Relaxed structures: P42/mnm FeGa3(111) on Pnma SnS(100)

1 cell of FeGa3(111) on 4 of SnS(100), with [1-10] along [001]; the film is strained by +1.7% and +1.5% in the plane and −0.7% along its normal. The learned potential PET-MAD placed the film on the substrate, for up to three pairs of terminations. DFT then relaxed up to 6 Å on each side of the interface, with the rest of the substrate held and the rest of the film rigid, and the same atoms of each slab alone.

The interface (28 Fe, 84 Ga, 32 S and 32 Sn atoms), relaxed in r2SCAN+rVV10:
176
Lattice="0 8.8518 0 -7.9245 -4.4259 0 0 0 60.48" pbc="T T F"
Sn -4.958 -0.457 7.064
Sn -0.996 -0.458 7.064
Sn -4.958 3.968 7.064
Sn -0.996 3.968 7.064
S -6.939 -2.191 7.428
S -6.939 2.235 7.428
S -2.977 2.235 7.428
S -2.977 6.661 7.428
S -4.96 0.009 9.629
S -0.998 0.009 9.629
S -4.96 4.435 9.629
S -0.998 4.435 9.629
Sn -6.944 -2.687 9.977
Sn -6.944 1.739 9.977
Sn -2.982 1.739 9.977
Sn -2.982 6.165 9.977
Sn -4.953 -1.656 12.675
Sn -4.953 2.77 12.675
Sn -0.991 2.769 12.675
Sn -0.991 7.195 12.675
S -6.934 0.069 13.021
S -2.972 0.069 13.021
S -6.934 4.495 13.021
S -2.972 4.495 13.021
S -4.953 -2.144 15.265
S -4.953 2.282 15.265
S -0.991 2.282 15.265
S -0.991 6.708 15.265
Sn -6.934 -3.869 15.611
Sn -6.934 0.557 15.611
Sn -2.972 0.557 15.611
Sn -2.972 4.983 15.611
Sn -4.953 -0.557 18.257
Sn -4.953 3.869 18.257
Sn -0.991 3.869 18.257
Sn -0.991 8.295 18.257
S -6.934 -2.282 18.603
S -6.934 2.144 18.603
S -2.972 2.144 18.603
S -2.972 6.569 18.603
S -4.953 -0.069 20.847
S -0.991 -0.069 20.847
S -4.953 4.356 20.847
S -0.991 4.356 20.847
Sn -6.934 -2.769 21.193
Sn -6.934 1.656 21.193
Sn -2.972 1.656 21.193
Sn -2.972 6.082 21.193
Sn -0.908 2.937 23.599
Sn -5.018 2.718 23.811
Sn -4.976 -1.498 24.007
S -3.035 4.546 24.008
Sn -0.968 7.101 24.042
S -6.938 0.163 24.092
S -6.941 4.475 24.221
S -2.911 0.037 24.602
S -1.058 2.602 26.253
S -4.998 2.188 26.371
Sn -2.768 4.664 26.505
S -1.054 6.521 26.598
Sn -7.033 -3.608 26.695
S -5.068 -2.039 26.69
Sn -2.92 0.895 27.044
Sn -7.14 0.583 27.918
Ga -5.927 3.304 28.404
Ga -4.428 5.271 28.615
Ga -0.559 2.197 29.4
Ga -0.653 8.204 29.365
Fe -2.515 0.805 29.482
Ga -4.923 0.798 29.912
Ga -3.182 -1.383 29.963
Ga -3.095 3.037 30.021
Fe -7.087 -0.537 30.194
Fe -7.005 2.236 30.154
Ga -1.171 5.298 30.304
Fe -3.535 5.298 30.76
Ga -5.635 -2.205 31.02
Ga -5.588 3.88 31.14
Ga -2.069 0.837 31.788
Ga -0.37 3.14 32.003
Ga -0.315 7.433 32.005
Ga -6.505 0.853 32.117
Ga -3.031 6.682 32.729
Ga -3.024 3.922 32.758
Fe -5.086 5.286 33.058
Ga -7.447 -3.563 33.451
Ga -5.527 -1.356 33.729
Fe -1.575 -0.534 33.741
Fe -1.59 2.254 33.744
Ga -5.519 3.076 33.758
Ga -3.625 0.86 34.015
Fe -5.979 0.861 34.415
Ga -0.145 3.908 34.683
Ga -0.137 6.637 34.677
Ga -4.59 5.262 35.374
Ga -2.808 -1.356 35.536
Ga -2.802 3.077 35.544
Ga -1.036 0.877 35.7
Ga -5.467 -0.475 36.399
Ga -5.482 2.247 36.391
Fe -7.566 0.858 36.662
Ga -1.994 5.302 37.057
Fe -4.06 -2.171 37.327
Ga -0.082 3.071 37.331
Fe -4.041 3.896 37.339
Ga -0.085 7.498 37.334
Ga -6.109 5.28 37.609
Fe -0.535 0.861 38.004
Ga -2.626 -0.518 38.272
Ga -2.618 2.211 38.266
Ga -7.071 0.836 38.963
Ga -5.282 -1.348 39.133
Ga -5.288 3.07 39.125
Ga -3.517 5.303 39.289
Ga -0.038 2.247 39.979
Ga -0.023 8.377 39.988
Fe -2.122 0.858 40.251
Ga -4.474 0.876 40.645
Ga -2.563 -1.355 40.92
Fe -6.522 -0.53 40.928
Fe -6.54 2.255 40.916
Ga -2.566 3.072 40.923
Ga -0.665 5.28 41.198
Fe -3.016 5.287 41.592
Ga -5.098 -2.215 41.855
Ga -5.106 3.908 41.861
Ga -1.627 0.836 42.552
Ga -7.769 -1.356 42.714
Ga -7.763 3.077 42.722
Ga -5.997 0.877 42.878
Ga -2.504 3.951 43.576
Ga -2.518 6.673 43.568
Fe -4.602 5.284 43.839
Ga -6.955 -3.55 44.234
Ga -5.046 -1.354 44.512
Fe -1.078 -0.53 44.517
Fe -1.097 2.255 44.505
Ga -5.043 3.071 44.508
Ga -3.146 0.855 44.787
Fe -5.496 0.861 45.181
Ga -7.587 -0.518 45.45
Ga -7.579 2.211 45.443
Ga -4.107 5.262 46.141
Ga -2.319 3.077 46.31
Ga -2.325 7.496 46.303
Ga -0.553 0.877 46.466
Ga -4.984 -0.475 47.165
Ga -4.999 2.247 47.157
Fe -7.083 0.858 47.428
Ga -1.511 5.302 47.823
Ga -7.531 -1.364 48.11
Ga -7.543 3.095 48.067
Fe -3.549 3.892 48.109
Fe -3.551 6.693 48.097
Ga -5.614 5.301 48.388
Fe -0.04 0.864 48.813
Ga -2.11 -0.503 49.112
Ga -2.103 2.24 49.127
Ga -6.677 0.875 49.683
Ga -4.766 -1.256 49.835
Ga -4.762 3.001 49.863
Ga -3.038 5.287 50.057
Ga -7.403 3.891 50.727
Ga -7.403 -2.144 50.854
Fe -1.562 0.868 51.141
Fe -5.99 -0.354 51.566
Fe -6.003 2.109 51.639
Ga -3.904 0.849 51.655
Ga -2.038 7.494 51.883
Ga -1.961 3.058 51.969
Ga -0.228 5.227 52.121
Fe -2.674 5.288 52.3
Ga -4.653 -2.154 52.407
Ga -4.516 3.826 52.462
Ga -0.561 0.661 53.155
Ga -6.987 3.116 53.446

The strained slab of P42/mnm FeGa3(111) alone (28 Fe and 84 Ga atoms), relaxed in r2SCAN+rVV10:
112
Lattice="0 8.8518 0 -7.9245 -4.4259 0 0 0 38.4" pbc="T T F"
Ga -5.94 3.029 6.736
Ga -4.602 5.078 6.972
Ga -0.617 8.219 7.622
Fe -2.411 0.85 7.807
Ga -0.498 2.267 7.75
Ga -4.918 0.765 7.963
Ga -3.191 -1.349 8.139
Ga -3.138 3.03 8.207
Fe -7.097 2.108 8.486
Ga -1.242 5.272 8.486
Fe -7.078 -0.372 8.551
Fe -3.587 5.307 8.988
Ga -5.661 -2.151 9.253
Ga -5.665 3.877 9.407
Ga -2.063 0.869 10.065
Ga -0.414 7.423 10.247
Ga -0.395 3.199 10.29
Ga -6.419 0.88 10.441
Ga -3.044 3.913 10.982
Ga -3.064 6.684 10.98
Fe -5.111 5.285 11.307
Ga -7.472 -3.562 11.705
Ga -5.538 -1.367 12.018
Fe -1.588 -0.54 12.023
Fe -1.589 2.268 12.029
Ga -5.519 3.093 12.048
Ga -3.621 0.866 12.296
Fe -5.977 0.867 12.697
Ga -0.143 3.913 12.966
Ga -0.135 6.643 12.959
Ga -4.588 5.268 13.657
Ga -2.805 -1.35 13.819
Ga -2.799 3.083 13.826
Ga -1.034 0.883 13.982
Ga -5.465 -0.469 14.681
Ga -5.479 2.253 14.673
Fe -7.563 0.863 14.944
Ga -1.991 5.308 15.339
Fe -4.058 -2.165 15.609
Ga -0.08 3.077 15.613
Fe -4.039 3.902 15.621
Ga -0.083 7.504 15.617
Ga -6.107 5.286 15.891
Fe -0.533 0.867 16.286
Ga -2.615 2.217 16.548
Ga -2.623 -0.512 16.554
Ga -7.068 0.842 17.245
Ga -5.28 -1.343 17.415
Ga -5.286 3.076 17.407
Ga -3.514 5.309 17.571
Ga -0.035 2.253 18.262
Ga -0.021 8.383 18.27
Fe -2.119 0.863 18.533
Ga -4.472 0.882 18.928
Ga -2.56 -1.349 19.202
Fe -6.519 -0.524 19.21
Fe -6.538 2.261 19.198
Ga -2.563 3.078 19.205
Ga -0.663 5.286 19.48
Fe -3.013 5.293 19.875
Ga -5.096 -2.209 20.137
Ga -5.104 3.913 20.143
Ga -1.624 0.842 20.834
Ga -7.766 -1.35 20.996
Ga -7.76 3.083 21.004
Ga -5.995 0.883 21.16
Ga -2.501 3.957 21.859
Ga -2.516 6.678 21.85
Fe -4.6 5.289 22.121
Ga -6.952 -3.544 22.516
Ga -5.044 -1.348 22.794
Fe -1.075 -0.524 22.799
Fe -1.094 2.261 22.787
Ga -5.041 3.077 22.791
Ga -3.143 0.86 23.069
Fe -5.494 0.867 23.463
Ga -7.584 -0.512 23.732
Ga -7.576 2.217 23.726
Ga -4.105 5.268 24.423
Ga -2.316 3.083 24.593
Ga -2.322 7.502 24.585
Ga -0.551 0.883 24.748
Ga -4.982 -0.469 25.447
Ga -4.996 2.253 25.439
Fe -7.08 0.864 25.71
Ga -1.508 5.308 26.105
Ga -7.54 3.101 26.349
Ga -7.528 -1.358 26.392
Fe -3.546 3.897 26.391
Fe -3.548 6.699 26.379
Ga -5.612 5.307 26.671
Fe -0.038 0.869 27.095
Ga -2.108 -0.497 27.394
Ga -2.101 2.246 27.409
Ga -6.675 0.881 27.965
Ga -4.764 -1.25 28.117
Ga -4.759 3.007 28.145
Ga -3.035 5.293 28.34
Ga -7.4 3.897 29.01
Ga -7.401 -2.138 29.136
Fe -1.559 0.874 29.423
Fe -5.987 -0.348 29.848
Ga -3.902 0.855 29.937
Fe -6.001 2.115 29.922
Ga -2.036 7.5 30.165
Ga -1.958 3.064 30.251
Ga -0.225 5.233 30.403
Fe -2.671 5.294 30.582
Ga -4.65 -2.148 30.689
Ga -4.514 3.832 30.744
Ga -0.558 0.667 31.437
Ga -6.985 3.122 31.729

The interface (28 Fe, 84 Ga, 32 S and 32 Sn atoms), relaxed in r2SCAN+rVV10:
176
Lattice="0 8.8518 0 -7.9245 -4.4259 0 0 0 60.48" pbc="T T F"
Sn -4.958 -0.457 6.904
Sn -0.996 -0.458 6.904
Sn -4.958 3.968 6.904
Sn -0.996 3.968 6.904
S -6.939 -2.191 7.268
S -6.939 2.235 7.268
S -2.977 2.235 7.268
S -2.977 6.661 7.268
S -4.96 0.009 9.469
S -0.998 0.009 9.469
S -4.96 4.435 9.469
S -0.998 4.435 9.469
Sn -6.944 -2.687 9.817
Sn -6.944 1.739 9.817
Sn -2.982 1.739 9.817
Sn -2.982 6.165 9.817
Sn -4.953 -1.656 12.515
Sn -4.953 2.77 12.515
Sn -0.991 2.769 12.515
Sn -0.991 7.195 12.515
S -6.934 0.069 12.861
S -2.972 0.069 12.861
S -6.934 4.495 12.861
S -2.972 4.495 12.861
S -4.953 -2.144 15.105
S -4.953 2.282 15.105
S -0.991 2.282 15.105
S -0.991 6.708 15.105
Sn -6.934 -3.869 15.452
Sn -6.934 0.557 15.452
Sn -2.972 0.557 15.452
Sn -2.972 4.983 15.452
Sn -4.953 -0.557 18.097
Sn -4.953 3.869 18.097
Sn -0.991 3.869 18.097
Sn -0.991 8.295 18.097
S -6.934 -2.282 18.443
S -6.934 2.144 18.443
S -2.972 2.144 18.443
S -2.972 6.569 18.443
S -4.953 -0.069 20.687
S -0.991 -0.069 20.687
S -4.953 4.356 20.687
S -0.991 4.356 20.687
Sn -6.934 -2.769 21.034
Sn -6.934 1.656 21.034
Sn -2.972 1.656 21.034
Sn -2.972 6.082 21.034
Sn -5.005 2.995 23.597
Sn -1.01 2.923 23.705
Sn -0.92 7.203 23.718
Sn -5.061 -1.769 23.772
S -3.005 0.034 23.869
S -6.946 0.1 24.098
S -6.981 4.58 24.113
S -2.979 4.617 24.198
Sn -3.037 0.817 26.199
S -4.985 2.418 26.18
S -5.03 -2.103 26.348
S -0.98 6.828 26.331
S -1.019 2.325 26.414
Sn -6.949 0.632 26.724
Sn -2.954 5.193 26.854
Sn -6.887 4.891 27.058
Ga -3.391 -0.251 28.485
Ga -1.68 2.77 28.976
Ga -4.808 2.924 29.332
Fe -6.642 4.378 29.503
Ga -4.671 5.754 29.54
Ga -7.374 2.093 29.849
Ga -1.144 -0.155 29.914
Ga -7.227 -2.263 30
Fe -3.275 1.429 30.194
Fe -3.291 -1.422 30.355
Ga -5.4 -0.038 30.356
Fe -7.805 -0.107 30.714
Ga -1.817 5.754 31.006
Ga -2.004 3.028 31.414
Ga -6.268 4.391 31.83
Ga -4.606 2.108 32.025
Ga -4.537 -2.135 32.137
Ga -2.737 0.034 32.184
Ga -7.247 -1.427 32.742
Ga -7.255 1.336 32.759
Fe -1.357 4.417 33.144
Ga -3.743 4.399 33.519
Fe -5.803 -3.055 33.812
Fe -5.804 3.001 33.791
Ga -1.822 6.635 33.764
Ga -1.774 2.212 33.912
Ga -7.837 4.402 34.074
Fe -2.265 -0.009 34.49
Ga -4.356 -1.388 34.759
Ga -4.348 1.341 34.753
Ga -0.876 4.392 35.45
Ga -7.012 -2.218 35.62
Ga -7.019 2.2 35.612
Ga -5.247 4.434 35.775
Ga -1.768 1.377 36.466
Ga -1.753 7.507 36.474
Fe -3.852 -0.012 36.737
Ga -6.204 0.007 37.132
Ga -4.293 -2.225 37.406
Ga -4.296 2.203 37.41
Fe -0.327 3.026 37.415
Fe -0.346 5.811 37.402
Ga -2.395 4.411 37.685
Fe -4.746 4.417 38.079
Ga -6.828 -3.085 38.341
Ga -6.836 3.038 38.347
Ga -3.357 -0.034 39.039
Ga -1.575 2.2 39.201
Ga -1.568 6.634 39.208
Ga -7.727 0.008 39.364
Ga -4.234 3.081 40.063
Ga -4.248 5.803 40.055
Fe -6.332 4.414 40.326
Ga -0.76 0.007 40.721
Ga -6.776 -2.223 40.999
Fe -2.808 -1.4 41.003
Fe -2.826 1.385 40.991
Ga -6.773 2.201 40.995
Ga -4.876 -0.015 41.273
Fe -7.226 -0.009 41.668
Ga -1.392 3.038 41.936
Ga -1.384 5.767 41.93
Ga -5.837 4.392 42.627
Ga -4.055 -2.226 42.789
Ga -4.049 2.208 42.797
Ga -2.283 0.008 42.953
Ga -6.729 1.377 43.643
Ga -6.714 -1.345 43.652
Fe -0.888 4.414 43.915
Ga -3.241 4.433 44.309
Ga -1.329 2.201 44.584
Fe -5.288 3.026 44.592
Fe -5.307 5.811 44.58
Ga -1.332 6.628 44.587
Ga -7.356 4.411 44.862
Fe -1.782 -0.009 45.257
Ga -3.873 -1.388 45.525
Ga -3.865 1.341 45.519
Ga -0.393 4.392 46.216
Ga -6.529 -2.218 46.386
Ga -6.535 2.2 46.378
Ga -4.764 4.434 46.542
Ga -1.285 1.377 47.232
Ga -1.27 7.507 47.241
Fe -3.369 -0.012 47.503
Ga -5.721 0.007 47.898
Ga -3.831 2.222 48.136
Fe -7.776 -1.392 48.173
Fe -7.777 1.375 48.155
Ga -3.81 6.633 48.229
Ga -1.934 4.428 48.433
Fe -4.28 4.421 48.855
Ga -6.358 -3.051 49.176
Ga -6.368 3.012 49.185
Ga -2.891 0.04 49.793
Ga -1.086 2.201 49.949
Ga -1.091 6.663 49.896
Ga -7.236 -0.006 50.133
Ga -3.759 3.066 50.777
Ga -3.814 5.792 51.026
Fe -5.831 4.404 51.079
Ga -0.232 -0.025 51.522
Fe -2.322 7.49 51.663
Fe -2.334 1.401 51.773
Ga -4.518 -0.235 51.978
Ga -6.259 -2.349 52.084
Ga -6.283 2.296 52.105
Fe -6.873 -0.024 52.378
Ga -0.912 5.792 52.493
Ga -0.845 3.021 52.555
Ga -3.943 2.283 53.301
Ga -2.173 -0.17 53.577

The strained slab of P42/mnm FeGa3(111) alone (28 Fe and 84 Ga atoms), relaxed in r2SCAN+rVV10:
112
Lattice="0 8.8518 0 -7.9245 -4.4259 0 0 0 38.4" pbc="T T F"
Ga -3.543 -0.056 6.659
Ga -1.54 2.342 7.218
Ga -4.857 3.075 7.62
Ga -4.741 5.82 7.714
Fe -6.714 4.456 7.793
Ga -7.356 2.136 8.085
Ga -7.177 -2.105 8.205
Ga -1.184 -0.225 8.185
Fe -3.378 1.492 8.397
Fe -3.345 -1.345 8.509
Ga -5.444 0.048 8.621
Fe -7.786 0.007 9.044
Ga -1.838 5.836 9.176
Ga -2.018 3.164 9.519
Ga -6.325 4.469 10.062
Ga -4.565 -2.092 10.32
Ga -4.628 2.209 10.257
Ga -2.81 0.104 10.383
Ga -7.272 -1.343 10.994
Ga -7.282 1.435 10.991
Fe -1.413 4.498 11.345
Ga -3.773 4.475 11.741
Fe -5.831 -2.974 12.026
Fe -5.833 3.088 12.019
Ga -1.857 6.713 11.965
Ga -1.829 2.29 12.069
Ga -7.871 -4.366 12.293
Fe -2.302 0.071 12.693
Ga -4.392 -1.309 12.961
Ga -4.384 1.421 12.955
Ga -0.913 4.471 13.652
Ga -7.049 -2.139 13.822
Ga -7.055 2.279 13.814
Ga -5.283 4.513 13.978
Ga -1.805 1.456 14.668
Ga -1.79 7.586 14.677
Fe -3.889 0.067 14.939
Ga -6.241 0.086 15.334
Ga -4.329 -2.145 15.609
Ga -4.332 2.282 15.612
Fe -0.364 3.105 15.617
Fe -0.383 5.89 15.605
Ga -2.432 4.49 15.887
Fe -4.782 4.497 16.281
Ga -6.865 -3.005 16.544
Ga -6.873 3.117 16.55
Ga -3.393 0.045 17.241
Ga -1.611 2.279 17.403
Ga -1.605 6.713 17.41
Ga -7.764 0.087 17.566
Ga -4.27 3.16 18.265
Ga -4.285 5.882 18.257
Fe -6.369 4.493 18.528
Ga -0.797 0.086 18.923
Ga -6.813 -2.144 19.201
Fe -2.844 -1.32 19.206
Fe -2.863 1.464 19.193
Ga -6.81 2.28 19.197
Ga -4.912 0.064 19.475
Fe -7.263 0.071 19.87
Ga -1.429 3.117 20.138
Ga -1.421 5.846 20.132
Ga -5.874 4.471 20.829
Ga -4.092 -2.147 20.991
Ga -4.085 2.287 20.999
Ga -2.32 0.087 21.155
Ga -6.766 1.456 21.846
Ga -6.751 -1.265 21.854
Fe -0.925 4.493 22.117
Ga -3.277 4.512 22.512
Fe -5.344 -2.962 22.782
Ga -1.366 2.28 22.786
Fe -5.325 3.105 22.794
Ga -1.369 6.708 22.789
Ga -7.393 4.49 23.064
Fe -1.819 0.071 23.459
Ga -3.909 -1.309 23.727
Ga -3.901 1.421 23.721
Ga -0.43 4.471 24.418
Ga -6.566 -2.139 24.588
Ga -6.572 2.279 24.58
Ga -4.8 4.513 24.744
Ga -1.322 1.456 25.434
Ga -1.307 7.586 25.443
Fe -3.406 0.067 25.706
Ga -5.758 0.086 26.1
Ga -3.868 2.301 26.338
Ga -3.846 -2.139 26.431
Fe -7.812 -1.313 26.375
Fe -7.813 1.454 26.357
Ga -1.97 4.507 26.635
Fe -4.317 4.5 27.057
Ga -6.395 -2.972 27.378
Ga -6.404 3.092 27.387
Ga -2.928 0.119 27.995
Ga -1.128 6.742 28.098
Ga -1.123 2.281 28.151
Ga -7.273 0.073 28.335
Ga -3.796 3.145 28.98
Ga -3.85 5.871 29.228
Fe -5.868 4.484 29.281
Ga -0.269 0.054 29.724
Fe -2.359 -1.283 29.865
Fe -2.371 1.481 29.975
Ga -4.555 -0.156 30.18
Ga -6.295 -2.27 30.286
Ga -6.319 2.376 30.307
Fe -6.909 0.056 30.58
Ga -0.949 5.871 30.695
Ga -0.882 3.1 30.757
Ga -3.98 2.363 31.503
Ga -2.21 -0.091 31.779
